Relaxed structures: amorphous SiO2/HfO2 with an oxide layer of 75% Nb and 25% In

Each slab has the added oxide between SiO2 below and HfO2 above. Learned potentials melted, quenched and relaxed it. DFT then relaxed only its middle, for up to 12 steps.

A slab (Hf24In2Nb6O114Si24), relaxed in r2SCAN:
170
Lattice="10.5 0 0 0 10.5 0 0 0 30" pbc="T T F"
O 3.78 10.468 5.416
O 1.109 0.936 5.495
O 9.047 0.356 5.705
O 6.567 9.819 5.675
O 8.426 7.992 5.833
Si 2.573 0.771 6.176
Si 8.095 9.594 6.207
Si 10.237 1.318 6.33
O 10.096 2.97 6.34
O 6.473 6.124 6.332
Si 5.128 10.182 6.34
O 3.135 2.263 6.514
O 8.878 5.301 6.579
Si 7.968 6.648 6.689
O 5.051 3.951 6.859
O 5.435 1.147 7.022
O 4.681 8.892 7.225
Si 4.541 2.48 7.31
Si 9.962 4.317 7.302
Si 5.628 5.337 7.482
O 0.673 5.413 7.582
O 2.347 10.496 7.611
O 8.275 9.634 7.82
O 10.433 0.871 7.884
O 2.32 7.533 8
O 4.578 6.407 8.09
Si 3.906 7.888 8.239
O 7.896 7.128 8.258
Si 0.96 6.769 8.476
O 10.276 7.886 8.463
Si 1.273 0.52 8.716
O 9.624 3.639 8.749
O 6.603 4.826 8.681
Si 8.754 8.41 8.772
O 4.354 2.448 8.917
O 1.862 1.841 9.437
O 4.098 8.641 9.679
O 0.786 10.01 9.932
Si 3.144 2.676 9.964
O 2.84 4.251 10.033
O 1.277 6.343 9.99
Si 7.022 5.327 10.147
Si 9.519 3.993 10.322
O 8.787 8.967 10.251
O 8.652 5.391 10.366
O 6.272 6.696 10.524
Si 1.748 5.105 10.889
Si 10.212 9.335 11.006
O 0.432 4.15 11.059
Si 4.403 9.228 11.135
O 8.722 2.885 11.193
O 6.553 4.265 11.27
O 5.648 10.293 11.299
O 3.447 2.139 11.483
O 3.058 9.975 11.741
O 0.161 8.047 11.849
Si 6.136 7.162 12.072
O 9.727 10.461 12.08
Si 7.469 3.279 12.164
O 4.793 8.069 12.165
O 2.286 5.492 12.339
O 6.479 2.053 12.362
O 7.485 7.83 12.542
Si 6.152 0.538 12.669
Nb 3.043 0.932 12.898
O 5.702 5.93 13.065
In 9.319 7.313 13.235
O 1.595 2.557 13.486
O 7.426 10.471 13.476
O 4.752 0.618 13.604
O 7.995 3.8 13.604
Si 9.06 10.418 13.556
In 1.488 4.626 13.94
O 10.014 5.433 13.98
O 1.765 0.276 14.176
O 9.711 1.249 14.228
O 9.49 9.095 14.432
Si 0.769 1.553 14.538
Si 8.646 4.803 14.74
O 7.742 6.154 14.77
Nb 5.705 6.207 14.89
O 3.79 6.027 14.955
O 5.762 8.052 15.354
O 5.953 4.537 15.814
O 1.252 7.923 15.77
O 0.877 2.184 15.974
O 1.594 4.816 15.998
O 8.935 4.175 16.187
Hf 2.521 6.576 16.367
O 3.745 3.071 16.546
Nb 10.175 8.742 16.506
O 9.688 0.013 16.808
O 8.871 7.552 16.804
Nb 5.36 9.235 16.855
O 3.959 10.343 16.889
O 6.765 10.424 16.912
Hf 1.946 3.174 17.293
Nb 5.409 3.493 17.316
O 4.132 7.472 17.266
O 7.155 2.592 17.674
Hf 8.301 0.696 18.078
Hf 8.719 4.042 18.22
O 1.947 1.428 18.337
O 5.122 4.878 18.444
O 2.384 6.06 18.36
O 0.189 8.511 18.381
O 7.564 5.738 18.469
O 9.694 2.236 18.599
O 10.113 5.518 18.626
O 4.824 2.03 18.695
O 5.29 8.987 18.83
Hf 8.868 7.29 18.944
O 2.69 9.053 18.944
O 8.15 9.216 18.853
Hf 3.557 0.426 19.039
Nb 3.566 7.396 19.191
O 1.788 3.729 19.267
O 7.44 0.729 19.956
O 7.492 3.744 20.023
Hf 0.729 1.964 20.081
Hf 0.97 5.432 20.092
Hf 6.33 5.453 20.155
Hf 1.009 9.104 20.222
Hf 6.109 2.237 20.267
Hf 6.669 9.306 20.264
O 7.356 7.347 20.389
O 2.19 0.399 20.538
O 4.814 6.979 20.541
O 2.158 7.219 20.511
O 10.182 0.192 20.555
O 10.132 7.326 20.618
O 4.984 0.308 20.665
O 10.318 3.789 20.732
O 5.009 3.879 20.771
O 0.854 2.035 22.303
O 6.107 2.035 22.309
O 0.857 5.531 22.301
O 6.106 5.537 22.309
O 0.856 9.032 22.303
O 6.11 9.032 22.307
O 3.581 2.038 22.505
O 8.827 2.036 22.497
O 3.58 5.539 22.503
O 8.829 5.539 22.496
O 3.579 9.039 22.505
O 8.831 9.036 22.497
Hf 4.695 0.288 22.796
Hf 9.944 0.288 22.785
Hf 4.696 3.789 22.794
Hf 9.944 3.787 22.783
Hf 4.693 7.29 22.795
Hf 9.945 7.287 22.784
Hf 2.108 2.037 23.889
Hf 7.361 2.035 23.891
Hf 2.107 5.535 23.889
Hf 7.363 5.537 23.89
Hf 2.106 9.036 23.891
Hf 7.363 9.034 23.891
O 0.815 0.286 24.258
O 3.255 0.288 24.32
O 6.069 0.286 24.266
O 8.51 0.286 24.312
O 0.814 3.787 24.257
O 3.256 3.787 24.317
O 6.068 3.789 24.266
O 8.508 3.787 24.309
O 0.814 7.287 24.258
O 3.253 7.287 24.318
O 6.067 7.291 24.265
O 8.511 7.285 24.314

A slab (Hf24In2Nb6O114Si24), relaxed in r2SCAN:
170
Lattice="10.5 0 0 0 10.5 0 0 0 30" pbc="T T F"
O 0.8 4.905 5.414
O 2.121 7.28 5.398
O 3.674 9.359 5.703
O 4.831 1.484 5.807
O 0.813 2.128 5.759
O 10.127 7.461 5.769
O 3.021 3.514 5.875
Si 0.868 6.426 5.981
O 6.137 9.443 6.038
Si 1.425 3.586 6.162
O 0.05 10.174 6.172
Si 4.831 10.38 6.281
Si 3.241 7.932 6.37
O 5.405 4.219 6.548
Si 4.372 2.923 6.563
O 4.287 6.705 6.554
Si 9.913 8.779 6.722
O 6.742 6.724 6.79
Si 0.687 0.964 6.909
Si 6.857 8.357 7.034
O 8.355 8.876 6.952
Si 5.452 5.758 7.161
O 1.055 6.288 7.6
O 2.126 0.716 7.652
O 1.073 3.748 7.738
O 2.691 8.242 7.887
O 4.603 10.493 7.874
O 10.264 1.556 8.133
O 4.023 2.496 8.106
O 0.096 8.623 8.185
Si 3.498 0.993 8.504
Si 1.317 7.613 8.49
O 6.269 8.581 8.52
O 5.309 5.519 8.767
Si 0.381 2.865 8.892
O 9.505 3.636 9.189
O 9.056 6.23 9.644
O 2.986 4.628 10.023
O 3.256 0.784 10.074
O 1.53 7.429 10.069
Si 6.267 9.098 10.051
O 1.302 2.711 10.215
Si 4.452 5.338 10.175
Si 9.351 4.79 10.276
O 4.695 9.154 10.303
O 6.784 0.087 10.631
O 3.976 6.727 10.944
Si 1.751 4.11 10.96
O 0.337 4.926 11.002
In 8.927 7.664 11.017
O 6.995 8.018 10.963
O 5.423 4.397 11.08
Si 3.805 10.187 11.13
O 8.129 4.2 11.167
Si 2.609 7.565 11.294
O 2.711 9.15 11.71
Si 6.733 3.887 11.89
Si 6.325 0.671 12.108
O 4.701 0.459 12.237
O 6.644 2.272 12.225
O 10.223 8.493 12.313
O 2.263 4.097 12.487
O 1.888 6.932 12.606
O 9.164 6.194 12.78
O 6.811 4.84 13.216
O 6.968 10.209 13.296
Nb 0.234 7.181 13.528
O 7.295 7.523 13.665
Si 7.836 5.975 13.753
Si 2.163 4.629 14.025
Si 6.85 8.924 14.315
O 0.716 5.323 14.441
O 3.299 5.747 14.416
O 2.47 3.253 14.826
O 8.463 5.438 15.129
O 10.328 8.126 15.069
O 5.408 8.84 15.06
O 2.767 8.555 15.191
O 5.803 6.265 15.45
Nb 4.1 7.005 15.602
O 9.895 0.422 15.712
O 7.742 9.148 15.704
Si 2.172 2.786 16.342
Nb 9.649 9.41 16.433
O 4.385 0.486 16.567
O 1.829 1.185 16.575
Hf 9.981 5.034 16.572
Nb 2.887 9.767 16.591
O 0.837 3.558 16.784
In 6.846 5.193 16.752
O 8.166 3.582 16.981
Hf 6.019 9.71 17.017
O 7.375 0.8 17.072
O 3.613 2.962 17.146
O 3.717 6.074 17.101
O 0.638 6.467 17.121
O 4.203 8.482 17.317
O 1.066 9.464 17.262
O 8.396 6.402 17.471
Nb 7.809 2.186 18.163
O 5.921 2.924 18.385
O 9.457 9.944 18.367
Hf 0.808 0.753 18.476
Nb 4.151 1.77 18.539
O 6.703 8.516 18.493
O 9.91 4.751 18.741
O 2.912 10.421 18.654
O 5.558 0.332 18.778
O 9.666 2.016 18.763
O 5.985 5.64 18.768
O 2.475 5.091 19.046
O 2.248 2.143 19.088
Hf 0.756 6.316 19.073
Hf 3.971 6.521 19.098
Hf 7.772 6.84 19.323
O 2.229 7.658 19.483
O 9.736 7.53 19.667
O 7.709 2.911 20.104
O 4.304 2.837 20.235
Hf 6.003 4.098 20.244
O 4.541 8.165 20.228
Hf 6.063 9.555 20.335
Hf 9.622 3.704 20.413
Hf 2.815 9.356 20.39
Hf 9.297 9.391 20.368
O 0.796 10.229 20.419
Hf 2.357 3.706 20.471
O 7.797 0.209 20.782
O 4.36 5.391 20.804
O 7.739 5.366 20.769
O 7.624 8.217 20.789
O 4.293 0.128 20.937
O 0.69 2.682 20.908
O 0.723 5.266 20.901
O 2.524 4.217 22.475
O 6.021 4.219 22.477
O 9.523 4.214 22.479
O 2.523 9.465 22.491
O 6.021 9.467 22.491
O 9.522 9.463 22.489
O 2.523 1.491 22.678
O 6.026 1.492 22.68
O 9.524 1.486 22.683
O 2.523 6.743 22.675
O 6.028 6.743 22.68
O 9.525 6.741 22.676
Hf 0.775 0.377 22.974
Hf 4.274 0.379 22.974
Hf 7.772 0.377 22.976
Hf 0.774 5.629 22.961
Hf 4.274 5.631 22.961
Hf 7.776 5.629 22.964
Hf 2.525 2.968 24.06
Hf 6.024 2.967 24.061
Hf 9.525 2.963 24.063
Hf 2.524 8.21 24.07
Hf 6.026 8.212 24.072
Hf 9.525 8.21 24.07
O 0.777 4.258 24.431
O 4.27 4.259 24.431
O 7.77 4.256 24.433
O 0.774 9.505 24.446
O 4.273 9.505 24.446
O 7.769 9.503 24.447
O 0.774 1.819 24.492
O 4.274 1.82 24.491
O 7.774 1.818 24.496
O 0.773 7.063 24.491
O 4.274 7.064 24.49
O 7.779 7.063 24.494

A slab (Hf24In2Nb6O114Si24), relaxed in r2SCAN:
170
Lattice="10.5 0 0 0 10.5 0 0 0 30" pbc="T T F"
O 8.537 1.519 5.475
O 7.627 9.33 5.511
O 7.318 6.586 5.577
O 8.149 4.062 5.75
O 9.685 7.836 5.707
O 0.241 3.421 5.817
O 1.026 5.926 5.981
Si 9.214 2.897 6.134
O 5.529 4.662 6.122
Si 8.112 7.9 6.141
Si 7.677 0.293 6.205
Si 7.079 5.138 6.311
O 2.837 4.144 6.369
O 6.146 0.677 6.639
Si 1.261 4.443 6.619
Si 0.442 7.311 6.559
O 1.574 8.473 6.825
Si 4.309 4.074 7.047
O 4.557 2.524 7.36
O 8.451 0.153 7.623
O 9.367 2.627 7.732
O 7.882 7.853 7.762
O 7.405 5.312 7.903
Si 5.653 1.527 7.958
O 10.353 6.924 8.01
O 3.285 7.091 8.123
O 0.984 4.418 8.238
Si 2.449 8.462 8.209
Si 8.473 1.536 8.492
O 4.376 4.827 8.482
O 7.002 2.208 8.561
O 3.362 9.729 8.557
Si 7.291 6.694 8.751
O 5.745 7.101 8.899
Si 0.455 5.736 9.05
Si 4.351 6.326 9.058
O 5.314 0.47 9.203
O 1.603 8.421 9.6
O 9.706 5.177 9.892
Si 4.062 10.13 9.932
O 9.045 1.507 9.998
O 1.519 6.143 10.178
O 7.749 6.76 10.271
O 3.821 6.235 10.649
Si 2.46 7.511 10.713
O 3.822 8.718 10.784
O 3.509 0.826 10.882
O 0.931 1.164 10.896
Si 8.89 5.949 11.024
O 2.64 3.29 11.309
Si 9.896 1.424 11.358
Si 2.319 1.666 11.531
O 5.765 4.361 11.578
O 8.321 4.741 11.914
O 9.66 7.103 11.869
Nb 3.953 4.453 12.054
O 1.824 7.568 12.235
O 9.113 0.416 12.322
O 10.176 2.757 12.398
Si 7.02 4.201 12.664
O 0.542 5.236 12.817
Si 0.479 6.854 12.753
O 2.269 1.416 13.142
O 4.316 3.036 13.21
O 7.214 2.759 13.39
Si 0.006 3.892 13.515
O 3.67 5.486 13.607
O 6.839 5.125 13.968
In 8.794 1.381 14.058
O 0.169 7.338 14.299
Si 1.676 0.88 14.549
O 1.241 3.664 14.576
O 9.29 3.801 14.598
O 0.135 0.667 14.7
O 5.399 0.709 14.693
O 2.572 10.042 14.765
Nb 4.352 2.181 14.931
O 3.035 7.499 14.903
Si 3.849 6.125 15.095
Hf 7.4 3.881 15.423
O 5.38 6.56 15.47
O 5.394 3.549 15.583
O 2.448 1.915 15.656
Si 2.787 8.825 15.752
O 7.685 1.675 15.86
O 6.644 8.947 16.149
Nb 0.069 7.327 16.164
O 3.294 5.33 16.396
O 7.896 5.666 16.44
Nb 1.039 3.564 16.48
O 0.322 5.421 16.518
O 9.089 8.319 16.534
Hf 6.257 0.366 16.559
Nb 6.689 7.172 16.636
O 1.403 8.564 16.591
O 10.341 2.262 16.7
O 3.952 9.049 16.847
O 4.674 1.588 16.902
O 2.374 3.443 18.016
O 7.738 3.52 18.069
O 5.384 6.818 18.108
O 7.791 0.218 18.165
Hf 3.772 5.391 18.421
O 10.398 7.226 18.397
O 7.756 7.324 18.402
O 10.296 0.137 18.462
O 2.673 0.176 18.508
Hf 9.106 1.952 18.472
O 4.932 3.726 18.548
O 10.327 3.792 18.482
In 9.006 5.418 18.483
O 5.262 10.423 18.518
O 2.856 7.304 18.58
Hf 3.818 1.946 18.681
Hf 9.067 8.97 18.683
Nb 3.682 9.048 18.803
Hf 6.481 3.665 19.845
Hf 1.144 0.24 19.947
O 2.333 5.315 19.874
Hf 6.583 0.224 19.982
Hf 1.137 3.685 19.974
Hf 1.209 7.131 19.958
Hf 6.413 7.086 19.963
O 7.639 1.952 20.06
O 7.554 5.37 20.056
O 2.302 1.994 20.163
O 2.276 8.987 20.218
O 7.583 8.982 20.164
O 5.074 1.864 20.327
O 10.252 1.936 20.303
O 5.006 5.542 20.344
O 4.941 8.726 20.305
O 10.365 5.486 20.438
O 10.278 8.89 20.376
O 0.919 0.174 22.048
O 6.164 0.183 22.025
O 0.919 3.667 22.047
O 6.167 3.672 22.026
O 0.918 7.172 22.05
O 6.165 7.176 22.029
O 3.635 0.175 22.228
O 8.892 0.172 22.232
O 3.638 3.675 22.23
O 8.892 3.669 22.234
O 3.635 7.176 22.227
O 8.892 7.173 22.237
Hf 4.755 1.925 22.509
Hf 10.01 1.921 22.529
Hf 4.753 5.426 22.51
Hf 10.007 5.421 22.532
Hf 4.752 8.927 22.508
Hf 10.008 8.924 22.531
Hf 2.174 0.173 23.63
Hf 7.415 0.174 23.614
Hf 2.174 3.672 23.629
Hf 7.415 3.67 23.615
Hf 2.174 7.173 23.629
Hf 7.415 7.174 23.616
O 0.879 1.925 24.006
O 3.323 1.922 24.046
O 6.122 1.93 23.986
O 8.565 1.92 24.048
O 0.877 5.423 24.006
O 3.321 5.425 24.044
O 6.122 5.427 23.983
O 8.561 5.42 24.047
O 0.878 8.925 24.006
O 3.322 8.923 24.045
O 6.122 8.932 23.979
O 8.562 8.924 24.049

A slab (Hf24In2Nb6O114Si24), relaxed in r2SCAN:
170
Lattice="10.5 0 0 0 10.5 0 0 0 30" pbc="T T F"
O 0.289 7.352 5.462
O 8.168 8.371 5.461
O 7.539 0.433 5.621
O 5.524 9.154 5.592
O 8.546 5.795 5.67
O 2.95 8.216 5.667
O 7.878 3.098 5.996
Si 9.219 7.242 5.995
Si 7.068 9.426 6.062
O 3.415 0.221 6.323
Si 4.06 9.236 6.322
O 9.895 1.526 6.389
O 10.325 4.081 6.367
Si 1.636 7.568 6.389
Si 8.265 1.59 6.498
O 1.94 2.366 6.516
Si 8.732 4.411 6.489
Si 0.412 2.685 6.932
O 2.099 6.208 7.161
Si 2.875 1.327 7.367
O 9.375 7.399 7.613
O 1.203 8.597 7.578
O 7.112 9.356 7.694
O 4.313 8.902 7.873
O 4.19 2.051 8.012
O 8.316 4.594 8.033
O 7.849 1.303 8.076
O 9.588 9.929 8.326
Si 10.303 8.498 8.376
O 1.874 0.763 8.557
O 0.317 2.795 8.561
O 5.764 4.244 8.562
O 3.12 4.274 8.587
Si 2.657 5.803 8.636
Si 8.041 10.284 8.662
Si 4.426 3.384 8.915
O 3.954 6.67 9.092
Si 7.257 4.455 9.22
Si 4.343 8.203 9.341
Si 1.05 1.768 9.553
O 1.579 6.172 9.795
O 10.305 8.398 10.014
O 7.319 5.835 10.081
O 5.759 7.974 10.134
O 7.645 3.207 10.196
O 10.394 0.977 10.346
O 7.898 10.104 10.258
O 4.508 2.706 10.402
O 3.323 8.93 10.352
O 1.937 2.509 10.69
In 1.611 7.998 10.792
Si 6.273 6.689 10.975
Si 3.34 2.349 11.492
O 5.184 5.552 11.465
Nb 9.332 10.435 11.455
Si 7.851 2.974 11.782
O 8.423 1.449 12.14
O 0.952 9.872 12.115
O 3.267 0.887 12.214
O 9.017 3.954 12.298
O 6.935 7.304 12.334
O 6.427 3.334 12.49
O 3.725 3.508 12.586
Si 5.151 4.345 12.563
O 8.991 8.979 12.622
Si 2.163 10.479 13.032
O 9.223 6.401 13.198
Si 8.255 7.656 13.176
Si 9.358 4.83 13.612
O 2.801 9.129 13.714
O 6.508 10.377 13.766
O 5.123 5.083 14.002
O 0.33 4.626 14.146
O 1.632 1.041 14.191
O 8.242 4.432 14.744
O 7.913 8.101 14.751
O 2.799 6.642 14.945
O 4.921 8.153 14.921
Si 3.281 8.215 14.99
Nb 6.352 9.369 15.125
Nb 3.899 4.792 15.428
O 10.112 10.45 15.547
O 2.282 3.946 15.743
Nb 0.621 1.484 15.753
O 4.678 3.051 15.802
In 1.016 5.643 15.79
O 7.205 2.254 16.049
O 9.765 2.753 16.03
O 10.385 7.269 15.972
Si 8.255 3.481 16.061
O 5.139 0.039 16.217
Hf 9.339 8.782 16.262
O 2.896 8.988 16.354
O 7.551 9.691 16.793
Nb 5.46 1.791 16.866
O 4.535 5.567 16.927
O 7.917 4.423 17.325
O 1.31 1.038 17.376
O 1.685 5.77 17.888
Hf 3.958 9.721 17.903
O 4.035 1.395 18.043
O 9.635 9.029 18.297
O 6.596 1.616 18.543
O 10.186 3.656 18.683
O 3.595 7.747 18.741
O 6.117 6.674 18.849
O 5.784 9.494 18.82
Hf 7.696 10.358 18.808
O 9.412 1.055 18.891
Hf 4.191 5.699 18.906
O 9.502 6.165 18.994
Hf 0.572 10.387 19.026
Hf 7.546 5.253 19.09
O 5.622 4.199 19.34
Nb 0.75 5.051 19.317
O 2.552 10.051 19.266
O 2.83 4.22 19.506
Hf 6.182 2.511 20.334
Hf 9.575 2.538 20.309
Hf 9.511 7.689 20.317
O 7.862 8.967 20.266
Hf 2.519 2.488 20.402
O 7.934 3.731 20.38
Hf 5.941 8.039 20.376
Hf 2.727 8.297 20.502
O 0.635 8.955 20.462
O 0.865 1.201 20.627
O 7.75 1.186 20.803
O 4.327 1.73 20.808
O 0.86 6.439 20.753
O 4.258 6.507 20.826
O 0.803 3.694 20.856
O 7.776 6.502 20.852
O 4.372 9.134 21.04
O 2.566 2.389 22.471
O 6.062 2.386 22.47
O 9.565 2.384 22.47
O 2.558 7.637 22.466
O 6.065 7.635 22.468
O 9.567 7.634 22.468
O 2.563 5.111 22.661
O 6.065 5.109 22.661
O 9.565 5.106 22.657
O 2.565 10.363 22.662
O 6.064 10.359 22.66
O 9.565 10.358 22.659
Hf 0.813 6.228 22.95
Hf 4.314 6.227 22.949
Hf 0.815 0.979 22.953
Hf 4.315 0.98 22.954
Hf 7.815 0.977 22.952
Hf 7.816 6.226 22.95
Hf 6.064 8.892 24.049
Hf 2.564 3.643 24.054
Hf 6.064 3.641 24.053
Hf 9.565 3.642 24.052
Hf 2.563 8.891 24.05
Hf 9.565 8.891 24.051
O 0.815 2.351 24.425
O 4.315 2.352 24.426
O 7.814 2.35 24.422
O 0.814 7.6 24.424
O 4.31 7.601 24.417
O 7.816 7.6 24.42
O 0.812 4.793 24.479
O 4.314 4.793 24.479
O 7.816 4.792 24.48
O 0.813 10.042 24.48
O 4.315 10.042 24.479
O 7.813 10.041 24.479

A slab (Hf24In2Nb6O114Si24), relaxed in r2SCAN:
170
Lattice="10.5 0 0 0 10.5 0 0 0 30" pbc="T T F"
O 8.62 4.161 5.47
O 0.747 5.16 5.628
O 5.714 4.137 5.662
O 2.702 7.331 5.755
O 5.277 7.773 5.942
O 3.892 2.138 6.09
Si 7.195 4.681 6.14
O 7.341 6.293 6.079
Si 10.064 4.243 6.289
Si 2.022 5.938 6.345
O 3.81 9.864 6.267
O 3.202 4.806 6.378
Si 4.367 3.67 6.513
Si 3.845 8.242 6.51
O 0.061 2.708 6.639
O 7.486 8.92 6.728
Si 6.628 7.547 6.796
O 9.301 0.423 6.908
Si 3.911 0.792 7.048
O 9.757 8.275 7.641
Si 8.727 9.537 7.559
O 7.202 4.192 7.678
O 9.688 4.899 7.741
O 1.394 6.51 7.727
Si 9.943 1.676 7.763
O 5.21 1.019 8.044
O 2.667 0.768 8.058
O 4.679 3.568 8.102
O 3.847 7.892 8.114
O 6.277 7.185 8.362
Si 0.535 7.675 8.448
Si 8.517 4.153 8.598
O 8.979 2.593 8.714
O 1.433 8.998 8.692
O 0.371 0.977 8.894
Si 5.148 2.332 9.03
O 8.257 10.079 9.01
Si 1.675 0.043 9.095
Si 4.896 7.31 9.22
O 4.294 5.991 9.876
O 0.033 7.261 9.925
O 3.964 1.833 10.109
O 6.227 2.842 10.126
O 8.452 4.81 10.085
O 5.485 8.184 10.426
Si 8.025 10.171 10.569
O 1.913 0.382 10.666
O 6.469 0.132 10.76
O 9.076 0.716 11.136
Si 3.337 0.872 11.239
O 2.082 6.317 11.173
Si 3.543 5.694 11.303
Si 5.477 9.481 11.31
O 10.062 3.191 11.396
Si 0.627 6.949 11.41
O 8.174 8.793 11.443
O 3.956 9.87 11.405
Si 9.194 4.574 11.509
O 3.522 4.152 11.614
In 5.185 3.076 11.962
O 10.113 5.801 11.979
Si 9.799 1.754 12.065
O 0.754 8.181 12.439
O 4.354 6.521 12.465
O 3.823 1.486 12.657
O 8.174 4.314 12.765
O 6.962 6.784 12.758
Si 7.453 8.322 12.821
O 6.048 9.265 12.85
O 0.587 1.213 12.913
O 8.883 1.999 13.441
Si 5.581 6.186 13.468
O 5.767 4.543 13.57
O 6.318 2.048 13.671
In 1.983 8.249 14.046
O 8.286 8.563 14.154
Hf 4.903 0.301 14.323
Nb 7.461 3.39 14.261
Nb 0.085 2.006 14.617
O 2.362 6.326 14.561
O 1.128 3.493 14.745
O 3.654 9.272 14.682
O 5.447 7.031 14.828
O 9.952 6.304 15.321
O 4.074 1.645 15.472
O 7.419 5.297 15.471
O 9.07 3.037 15.568
Hf 1.118 5.342 15.556
Hf 8.26 7.242 15.61
O 5.915 9.989 15.722
O 1.197 8.685 15.993
O 0.113 0.946 16.05
O 6.554 3.134 16.277
Hf 4.938 8.325 16.329
O 4.842 4.823 16.561
Si 6.463 4.761 16.697
Nb 4.447 2.771 16.903
O 2.803 3.462 17.045
O 6.759 7.698 17.03
O 9.092 8.345 17.145
O 1.571 5.754 17.434
Nb 9.435 2.482 17.472
Nb 0.353 9.077 17.525
O 4.205 7.009 17.802
O 9.598 4.495 17.947
O 8.878 0.695 17.963
O 4.153 9.351 18.04
O 7.019 5.255 18.118
O 0.557 2.409 18.216
O 4.661 1.437 18.302
Hf 3.414 5.255 18.309
O 1.262 10.48 18.408
O 0.688 7.757 18.747
O 4.711 3.806 18.82
Hf 7.776 7.869 18.836
O 8.109 2.685 18.947
Hf 3.101 0.212 18.964
Hf 0.325 5.689 19.055
O 1.821 4.399 19.617
O 8.918 6.451 19.61
Hf 8.064 4.555 19.721
Hf 4.26 7.928 19.736
O 8.577 9.459 19.762
Nb 8.343 0.81 19.868
O 6.193 7.934 19.926
O 3.416 6.226 20.084
O 2.96 1.886 20.241
Hf 5.076 2.474 20.205
Hf 1.048 2.644 20.193
O 6.506 1.042 20.39
O 9.991 4.242 20.542
O 3.176 9.512 20.511
O 9.96 1.34 20.592
O 6.39 4.054 20.657
O 1.179 2.96 22.229
O 4.678 2.965 22.227
O 8.186 2.96 22.229
O 1.182 8.209 22.237
O 4.681 8.213 22.235
O 8.19 8.208 22.238
O 1.178 0.237 22.432
O 4.679 0.239 22.426
O 8.182 0.235 22.431
O 1.181 5.487 22.43
O 4.682 5.492 22.422
O 8.183 5.488 22.427
Hf 2.931 4.377 22.71
Hf 6.431 4.378 22.71
Hf 9.932 4.375 22.715
Hf 2.928 9.625 22.719
Hf 6.43 9.626 22.719
Hf 9.932 9.623 22.723
Hf 1.179 1.714 23.817
Hf 4.679 1.715 23.811
Hf 8.18 1.712 23.815
Hf 1.182 6.96 23.821
Hf 4.683 6.961 23.817
Hf 8.185 6.959 23.82
O 2.93 0.569 24.241
O 6.428 0.568 24.239
O 9.928 0.567 24.245
O 2.928 3.01 24.185
O 6.428 3.008 24.181
O 9.929 3.008 24.191
O 2.935 5.814 24.238
O 6.432 5.815 24.238
O 9.931 5.813 24.243
O 2.93 8.257 24.193
O 6.433 8.257 24.191
O 9.935 8.255 24.2
